Relaxed structures from a DFT study of Mg on Ga's site at the perfect basal screw dislocation in GaN (P63mc)

They can include metastable forms and reference structures, such as a clean host or a free molecule. Learned potentials proposed many of the starting structures, and made any amorphous part.

The defect in the perfect supercell (Ga287MgN288, charge -1), relaxed in r2SCAN:
576
Lattice="16.5425 -15.5511 0 16.5425 15.5511 0 0 0 12.7345" pbc="T T T"
N 18.381 -13.521 -0.001
Ga 14.71 -12.97 0
N 14.702 -11.009 0
N 20.23 -10.995 0
Ga 12.867 -10.374 0
Ga 18.381 -10.388 0
N 12.864 -8.418 0
N 18.381 -8.421 0
N 23.897 -8.418 0
Ga 9.188 -7.779 0
Ga 14.703 -7.781 0
Ga 20.218 -7.786 0
N 9.189 -5.827 0
N 14.703 -5.826 0
N 20.219 -5.828 0
N 25.734 -5.827 0
Ga 7.349 -5.186 0
Ga 12.865 -5.189 0
Ga 18.381 -5.193 0
Ga 23.897 -5.189 0
N 7.352 -3.235 0
N 12.866 -3.235 0
N 18.381 -3.237 0
N 23.895 -3.235 0
N 29.406 -3.235 0
Ga 3.687 -2.578 0
Ga 9.187 -2.595 0
Ga 14.704 -2.599 0
Ga 20.219 -2.599 0
Ga 25.734 -2.596 0
N 3.768 -0.669 0
N 9.197 -0.643 0
N 14.706 -0.645 0
N 20.218 -0.645 0
N 25.729 -0.643 0
N 31.242 -0.642 0
Mg 1.839 -0.018 0
Ga 7.351 -0.008 0
Ga 12.867 -0.006 0
Ga 18.38 -0.007 0
Ga 23.894 -0.006 0
Ga 29.414 -0.005 0
N 7.356 1.949 0
N 12.868 1.948 0
N 18.381 1.946 0
N 23.892 1.948 0
N 29.405 1.95 0
Ga 3.661 2.587 0
Ga 9.189 2.586 0
Ga 14.705 2.586 0
Ga 20.218 2.586 0
Ga 25.732 2.587 0
N 9.194 4.541 0
N 14.706 4.538 0
N 20.218 4.537 0
N 25.731 4.54 0
Ga 7.353 5.177 0
Ga 12.868 5.178 0
Ga 18.381 5.178 0
Ga 23.894 5.179 0
N 12.867 7.13 0
N 18.381 7.128 0
N 23.894 7.13 0
Ga 9.192 7.771 0
Ga 14.706 7.77 0
Ga 20.217 7.774 0
N 14.704 9.718 0
N 20.218 9.721 0
Ga 12.87 10.365 0
Ga 18.381 10.38 0
N 18.381 12.324 0
Ga 14.709 12.958 0
N 15.619 -13.6 1.594
Ga 17.469 -12.963 1.578
N 11.944 -11.009 1.592
N 17.455 -10.994 1.601
Ga 15.623 -10.373 1.593
Ga 21.139 -10.373 1.591
N 10.107 -8.419 1.592
N 15.62 -8.415 1.592
N 21.141 -8.415 1.594
Ga 11.946 -7.781 1.592
Ga 17.462 -7.787 1.591
Ga 22.977 -7.781 1.592
N 6.434 -5.83 1.592
N 11.946 -5.827 1.592
N 17.461 -5.828 1.592
N 22.977 -5.826 1.592
Ga 10.107 -5.188 1.592
Ga 15.623 -5.191 1.592
Ga 21.138 -5.191 1.591
Ga 26.654 -5.188 1.592
N 4.6 -3.245 1.598
N 10.11 -3.235 1.592
N 15.624 -3.236 1.592
N 21.138 -3.236 1.592
N 26.651 -3.235 1.592
Ga 6.43 -2.591 1.593
Ga 11.946 -2.597 1.592
Ga 17.462 -2.6 1.592
Ga 22.976 -2.598 1.592
Ga 28.492 -2.595 1.592
N 6.457 -0.642 1.603
N 11.951 -0.643 1.592
N 17.462 -0.646 1.592
N 22.974 -0.644 1.592
N 28.484 -0.642 1.592
Ga 4.601 -0.012 1.579
Ga 10.11 -0.005 1.592
Ga 15.624 -0.007 1.592
Ga 21.137 -0.007 1.592
Ga 26.651 -0.005 1.591
Ga 32.175 -0.012 1.602
N 10.112 1.949 1.592
N 15.624 1.946 1.592
N 21.136 1.946 1.592
N 26.648 1.949 1.592
N 4.601 1.951 1.593
Ga 6.43 2.585 1.591
Ga 11.948 2.587 1.592
Ga 17.462 2.586 1.592
Ga 22.975 2.586 1.592
Ga 28.491 2.586 1.591
N 6.438 4.542 1.593
N 11.95 4.54 1.592
N 17.462 4.537 1.592
N 22.974 4.539 1.592
Ga 10.111 5.179 1.592
Ga 15.625 5.179 1.592
Ga 21.137 5.179 1.591
Ga 26.651 5.179 1.592
N 10.111 7.132 1.592
N 15.625 7.129 1.592
N 21.137 7.129 1.591
Ga 11.95 7.772 1.592
Ga 17.463 7.774 1.591
Ga 22.974 7.771 1.592
N 11.948 9.723 1.592
N 17.462 9.721 1.591
Ga 15.624 10.364 1.591
Ga 21.136 10.364 1.592
N 15.615 12.305 1.592
Ga 17.456 12.972 1.601
N 0.873 -0.67 1.667
N 18.38 -13.599 3.186
Ga 14.706 -12.967 3.181
N 14.7 -11.009 3.185
N 20.22 -11.009 3.184
Ga 12.866 -10.374 3.184
Ga 18.38 -10.373 3.184
N 12.864 -8.418 3.184
N 18.382 -8.415 3.186
N 23.898 -8.418 3.184
Ga 9.188 -7.78 3.184
Ga 14.703 -7.782 3.184
Ga 20.219 -7.782 3.184
N 9.19 -5.827 3.184
N 14.703 -5.826 3.184
N 20.219 -5.826 3.184
N 25.734 -5.827 3.184
Ga 7.35 -5.186 3.183
Ga 12.865 -5.189 3.184
Ga 18.38 -5.192 3.183
Ga 23.896 -5.189 3.184
N 7.355 -3.236 3.185
N 12.867 -3.235 3.184
N 18.381 -3.237 3.184
N 23.894 -3.235 3.184
N 29.406 -3.236 3.185
Ga 3.674 -2.593 3.18
Ga 9.189 -2.595 3.184
Ga 14.704 -2.598 3.184
Ga 20.219 -2.599 3.183
Ga 25.734 -2.596 3.184
N 3.679 -0.642 3.185
N 9.2 -0.643 3.187
N 14.706 -0.645 3.184
N 20.218 -0.645 3.183
N 25.729 -0.643 3.184
N 31.224 -0.642 3.194
Ga 1.824 -0.012 3.178
Ga 7.359 -0.003 3.187
Ga 12.867 -0.006 3.184
Ga 18.381 -0.007 3.183
Ga 23.894 -0.005 3.183
Ga 29.403 -0.003 3.187
N 12.868 1.948 3.184
N 18.381 1.946 3.184
N 23.892 1.948 3.184
N 7.358 1.952 3.186
N 29.403 1.951 3.185
Ga 3.674 2.581 3.179
Ga 9.191 2.588 3.184
Ga 14.705 2.586 3.184
Ga 20.218 2.586 3.183
Ga 25.732 2.587 3.183
N 9.194 4.542 3.184
N 14.706 4.538 3.184
N 20.218 4.538 3.184
N 25.73 4.541 3.184
Ga 7.354 5.178 3.183
Ga 12.868 5.179 3.184
Ga 18.38 5.179 3.183
Ga 23.893 5.179 3.184
N 12.868 7.131 3.184
N 18.38 7.129 3.184
N 23.893 7.131 3.184
Ga 9.192 7.771 3.184
Ga 14.706 7.772 3.184
Ga 20.218 7.77 3.184
N 14.704 9.721 3.185
N 20.22 9.718 3.185
Ga 12.869 10.365 3.184
Ga 18.381 10.364 3.184
N 18.384 12.305 3.19
Ga 14.706 12.96 3.181
N 15.622 -13.602 4.776
Ga 17.463 -12.967 4.772
N 11.943 -11.009 4.776
N 17.46 -11.008 4.777
Ga 15.623 -10.375 4.775
Ga 21.137 -10.375 4.774
N 10.107 -8.418 4.776
N 15.622 -8.418 4.776
N 21.14 -8.418 4.776
Ga 11.946 -7.781 4.776
Ga 17.462 -7.782 4.776
Ga 22.977 -7.782 4.775
N 6.433 -5.828 4.776
N 11.946 -5.827 4.776
N 17.461 -5.826 4.776
N 22.977 -5.827 4.775
Ga 10.108 -5.188 4.776
Ga 15.623 -5.19 4.776
Ga 21.138 -5.19 4.776
Ga 26.654 -5.188 4.776
N 4.597 -3.235 4.776
N 10.111 -3.235 4.776
N 15.624 -3.236 4.775
N 21.137 -3.236 4.776
N 26.65 -3.235 4.776
Ga 6.432 -2.594 4.775
Ga 11.947 -2.597 4.776
Ga 17.462 -2.599 4.775
Ga 22.976 -2.598 4.775
Ga 28.491 -2.594 4.775
N 0.919 -0.642 4.791
N 6.437 -0.642 4.777
N 11.952 -0.643 4.777
N 17.462 -0.645 4.775
N 22.973 -0.644 4.775
N 28.48 -0.642 4.779
Ga 4.593 -0.005 4.771
Ga 10.113 -0.004 4.777
Ga 15.624 -0.006 4.775
Ga 21.136 -0.006 4.775
Ga 26.648 -0.004 4.777
Ga 32.167 -0.008 4.774
N 10.113 1.95 4.776
N 15.625 1.947 4.775
N 21.136 1.947 4.775
N 26.648 1.95 4.776
N 4.598 1.951 4.776
Ga 6.433 2.586 4.775
Ga 11.949 2.587 4.776
Ga 17.462 2.586 4.775
Ga 22.974 2.586 4.775
Ga 28.489 2.587 4.776
N 6.436 4.542 4.776
N 11.95 4.54 4.776
N 17.462 4.538 4.775
N 22.974 4.539 4.775
Ga 10.111 5.179 4.776
Ga 15.624 5.179 4.776
Ga 21.137 5.178 4.776
Ga 26.65 5.179 4.776
N 10.112 7.133 4.776
N 15.624 7.129 4.776
N 21.137 7.129 4.776
Ga 11.95 7.772 4.775
Ga 17.462 7.772 4.776
Ga 22.974 7.772 4.775
N 11.948 9.724 4.776
N 17.461 9.72 4.776
Ga 15.626 10.366 4.774
Ga 21.135 10.366 4.775
N 15.623 12.316 4.775
Ga 17.465 12.961 4.774
N 18.382 -13.597 6.367
Ga 14.706 -12.967 6.367
N 14.702 -11.01 6.367
N 20.22 -11.008 6.367
Ga 12.866 -10.373 6.367
Ga 18.38 -10.375 6.367
N 12.865 -8.418 6.367
N 18.381 -8.418 6.367
N 23.897 -8.418 6.367
Ga 9.188 -7.779 6.367
Ga 14.704 -7.782 6.367
Ga 20.219 -7.783 6.367
N 9.189 -5.827 6.367
N 14.704 -5.827 6.367
N 20.219 -5.827 6.367
N 25.734 -5.827 6.367
Ga 7.35 -5.186 6.367
Ga 12.865 -5.189 6.367
Ga 18.381 -5.191 6.367
Ga 23.896 -5.189 6.367
N 7.354 -3.235 6.367
N 12.868 -3.236 6.367
N 18.381 -3.236 6.367
N 23.894 -3.236 6.367
N 29.408 -3.234 6.367
Ga 3.675 -2.593 6.367
Ga 9.189 -2.595 6.367
Ga 14.705 -2.598 6.367
Ga 20.219 -2.598 6.367
Ga 25.733 -2.596 6.367
N 3.68 -0.641 6.367
N 9.194 -0.642 6.367
N 14.707 -0.644 6.367
N 20.218 -0.645 6.367
N 25.726 -0.643 6.367
N 31.242 -0.642 6.367
Ga 1.839 -0.002 6.367
Ga 7.352 -0.004 6.367
Ga 12.869 -0.005 6.367
Ga 18.38 -0.007 6.367
Ga 23.892 -0.005 6.367
Ga 29.408 -0.005 6.367
N 12.869 1.948 6.367
N 18.38 1.946 6.367
N 23.892 1.948 6.367
N 7.356 1.951 6.367
N 29.405 1.95 6.367
Ga 3.676 2.586 6.367
Ga 9.191 2.587 6.367
Ga 14.706 2.586 6.367
Ga 20.218 2.586 6.367
Ga 25.731 2.588 6.367
N 9.193 4.542 6.367
N 14.706 4.538 6.367
N 20.218 4.537 6.367
N 25.73 4.541 6.367
Ga 7.353 5.178 6.367
Ga 12.869 5.18 6.367
Ga 18.381 5.179 6.367
Ga 23.893 5.179 6.367
N 12.868 7.132 6.367
N 18.381 7.129 6.367
N 23.893 7.132 6.367
Ga 9.192 7.771 6.367
Ga 14.707 7.773 6.367
Ga 20.218 7.772 6.367
N 14.705 9.724 6.367
N 20.219 9.722 6.367
Ga 12.869 10.365 6.367
Ga 18.38 10.366 6.367
N 18.381 12.314 6.367
Ga 14.708 12.958 6.367
N 0.919 -0.641 7.943
N 15.622 -13.602 7.959
Ga 17.463 -12.966 7.962
N 11.943 -11.009 7.958
N 17.46 -11.008 7.957
Ga 15.623 -10.375 7.96
Ga 21.137 -10.375 7.96
N 10.107 -8.418 7.959
N 15.622 -8.418 7.959
N 21.14 -8.418 7.959
Ga 11.946 -7.781 7.959
Ga 17.462 -7.782 7.959
Ga 22.977 -7.782 7.959
N 6.433 -5.828 7.959
N 11.946 -5.827 7.959
N 17.461 -5.826 7.959
N 22.977 -5.827 7.959
Ga 10.108 -5.188 7.959
Ga 15.623 -5.19 7.959
Ga 21.138 -5.19 7.959
Ga 26.654 -5.188 7.959
N 4.597 -3.235 7.958
N 10.111 -3.235 7.958
N 15.624 -3.236 7.959
N 21.137 -3.236 7.959
N 26.65 -3.235 7.959
Ga 6.432 -2.594 7.96
Ga 11.947 -2.597 7.959
Ga 17.462 -2.599 7.959
Ga 22.976 -2.598 7.959
Ga 28.491 -2.594 7.959
N 6.437 -0.642 7.957
N 11.952 -0.643 7.958
N 17.462 -0.645 7.959
N 22.973 -0.644 7.96
N 28.48 -0.642 7.956
Ga 4.593 -0.005 7.964
Ga 10.113 -0.004 7.957
Ga 15.624 -0.006 7.959
Ga 21.136 -0.006 7.959
Ga 26.648 -0.004 7.958
Ga 32.167 -0.008 7.961
N 10.113 1.95 7.958
N 15.625 1.947 7.959
N 21.136 1.947 7.959
N 26.647 1.95 7.958
N 4.598 1.951 7.959
Ga 6.432 2.586 7.96
Ga 11.949 2.587 7.959
Ga 17.462 2.586 7.959
Ga 22.974 2.586 7.959
Ga 28.489 2.587 7.959
N 6.436 4.542 7.959
N 11.95 4.54 7.959
N 17.462 4.538 7.959
N 22.974 4.539 7.959
Ga 10.111 5.179 7.959
Ga 15.624 5.179 7.959
Ga 21.137 5.178 7.959
Ga 26.65 5.179 7.959
N 10.112 7.133 7.959
N 15.624 7.129 7.959
N 21.137 7.129 7.958
Ga 11.95 7.772 7.959
Ga 17.462 7.772 7.959
Ga 22.974 7.772 7.959
N 11.948 9.724 7.959
N 17.461 9.72 7.958
Ga 15.626 10.366 7.96
Ga 21.136 10.366 7.96
N 15.623 12.316 7.96
Ga 17.465 12.961 7.961
N 18.38 -13.599 9.548
N 14.7 -11.009 9.549
N 18.382 -8.415 9.549
N 7.355 -3.236 9.549
N 29.406 -3.236 9.55
N 3.679 -0.642 9.55
N 9.2 -0.643 9.547
N 31.224 -0.642 9.54
Ga 7.359 -0.003 9.547
Ga 29.402 -0.003 9.548
N 7.358 1.952 9.549
N 29.403 1.952 9.549
N 14.704 9.721 9.55
N 20.22 9.718 9.55
N 18.384 12.305 9.545
Ga 14.706 -12.967 9.553
N 20.22 -11.009 9.551
Ga 12.866 -10.374 9.55
Ga 18.38 -10.373 9.55
N 12.864 -8.418 9.551
N 23.898 -8.418 9.55
Ga 9.188 -7.78 9.551
Ga 14.703 -7.781 9.551
Ga 20.219 -7.782 9.55
N 9.19 -5.827 9.551
N 14.703 -5.826 9.55
N 20.219 -5.826 9.55
N 25.734 -5.827 9.551
Ga 7.35 -5.186 9.551
Ga 12.865 -5.189 9.551
Ga 18.38 -5.192 9.551
Ga 23.896 -5.189 9.551
N 12.867 -3.235 9.551
N 18.381 -3.237 9.551
N 23.894 -3.235 9.551
Ga 3.674 -2.593 9.554
Ga 9.189 -2.595 9.55
Ga 14.704 -2.598 9.551
Ga 20.219 -2.599 9.551
Ga 25.734 -2.596 9.551
N 14.706 -0.645 9.551
N 20.218 -0.645 9.551
N 25.729 -0.643 9.551
Ga 1.824 -0.012 9.556
Ga 12.867 -0.006 9.551
Ga 18.381 -0.007 9.551
Ga 23.894 -0.006 9.551
N 12.868 1.948 9.551
N 18.381 1.946 9.551
N 23.892 1.948 9.551
Ga 3.674 2.581 9.556
Ga 9.191 2.588 9.55
Ga 14.705 2.586 9.551
Ga 20.218 2.586 9.551
Ga 25.732 2.587 9.551
N 9.194 4.542 9.55
N 14.706 4.538 9.551
N 20.218 4.538 9.551
N 25.73 4.541 9.551
Ga 7.354 5.178 9.551
Ga 12.868 5.179 9.551
Ga 18.38 5.179 9.551
Ga 23.893 5.179 9.551
N 12.868 7.131 9.551
N 18.38 7.129 9.551
N 23.893 7.131 9.551
Ga 9.192 7.771 9.551
Ga 14.706 7.772 9.551
Ga 20.218 7.771 9.551
Ga 12.869 10.365 9.551
Ga 18.381 10.364 9.551
Ga 14.706 12.96 9.553
N 15.619 -13.6 11.14
N 11.944 -11.009 11.143
N 17.455 -10.994 11.133
Ga 15.623 -10.373 11.142
Ga 21.139 -10.373 11.143
N 10.107 -8.419 11.143
N 15.62 -8.415 11.143
N 21.141 -8.415 11.141
Ga 11.946 -7.781 11.143
Ga 17.462 -7.787 11.144
Ga 22.977 -7.781 11.143
N 6.434 -5.83 11.143
N 11.946 -5.827 11.143
N 17.461 -5.828 11.143
N 22.977 -5.826 11.143
Ga 10.107 -5.188 11.143
Ga 15.623 -5.191 11.143
Ga 21.138 -5.191 11.143
Ga 26.654 -5.188 11.143
N 4.6 -3.245 11.136
N 10.11 -3.235 11.143
N 15.624 -3.236 11.143
N 21.138 -3.236 11.143
N 26.651 -3.235 11.143
Ga 6.43 -2.591 11.141
Ga 11.946 -2.597 11.143
Ga 17.462 -2.6 11.143
Ga 22.976 -2.598 11.143
Ga 28.492 -2.595 11.143
N 0.873 -0.671 11.067
N 6.457 -0.642 11.131
N 11.951 -0.643 11.142
N 17.462 -0.646 11.143
N 22.974 -0.644 11.143
N 28.484 -0.642 11.143
Ga 10.11 -0.005 11.142
Ga 15.624 -0.007 11.143
Ga 21.137 -0.007 11.143
Ga 26.651 -0.005 11.143
Ga 32.174 -0.012 11.132
N 10.112 1.949 11.142
N 15.624 1.946 11.143
N 21.136 1.946 11.143
N 26.648 1.949 11.143
N 4.601 1.951 11.142
Ga 6.43 2.585 11.143
Ga 11.948 2.587 11.143
Ga 17.462 2.586 11.143
Ga 22.975 2.586 11.143
Ga 28.491 2.586 11.143
N 6.438 4.542 11.141
N 11.95 4.54 11.143
N 17.462 4.537 11.143
N 22.974 4.539 11.143
Ga 10.111 5.179 11.143
Ga 15.625 5.179 11.143
Ga 21.137 5.179 11.143
Ga 26.651 5.179 11.143
N 10.111 7.132 11.143
N 15.624 7.129 11.142
N 21.137 7.129 11.143
Ga 11.95 7.772 11.143
Ga 17.463 7.774 11.144
Ga 22.974 7.771 11.143
N 11.948 9.723 11.143
N 17.462 9.721 11.144
Ga 15.624 10.364 11.143
Ga 21.136 10.364 11.142
N 15.615 12.305 11.142
Ga 17.456 12.972 11.133
Ga 17.469 -12.963 11.156
Ga 4.601 -0.012 11.156
